Relaxed structures from a DFT study of the gas-phase protolysis NbCl5 + H2O2 → Nb(OOH)Cl4 + HCl

They can include metastable forms and fragments. Learned potentials proposed many of the starting structures.

A free molecule (4 Cl, 1 H, 1 Nb and 2 O atoms, singlet), relaxed in ωB97X-D3(BJ):
8
pbc="F F F"
Nb 0.259 -0.201 -0.39
Cl 0.234 1.598 -1.751
Cl 0.519 -1.663 -2.156
Cl 2.379 -0.771 0.227
Cl -1.5 -1.516 0.332
O 0.426 0.673 1.35
O -0.835 1.204 0.938
H -1.481 0.676 1.451

The reactants' complex (5 Cl, 2 H, 1 Nb and 2 O atoms, singlet), relaxed in ωB97X-D3(BJ):
10
pbc="F F F"
Nb 0.85 0.471 -0.363
Cl -0.016 2.532 -0.832
Cl -0.044 -0.359 -2.293
Cl 2.967 0.804 -0.971
Cl 1.107 -1.75 0.377
Cl 0.981 1.098 1.876
O -1.95 -1.22 0.222
H -1.167 -1.812 0.205
O -1.343 0.047 0.409
H -1.385 0.189 1.371
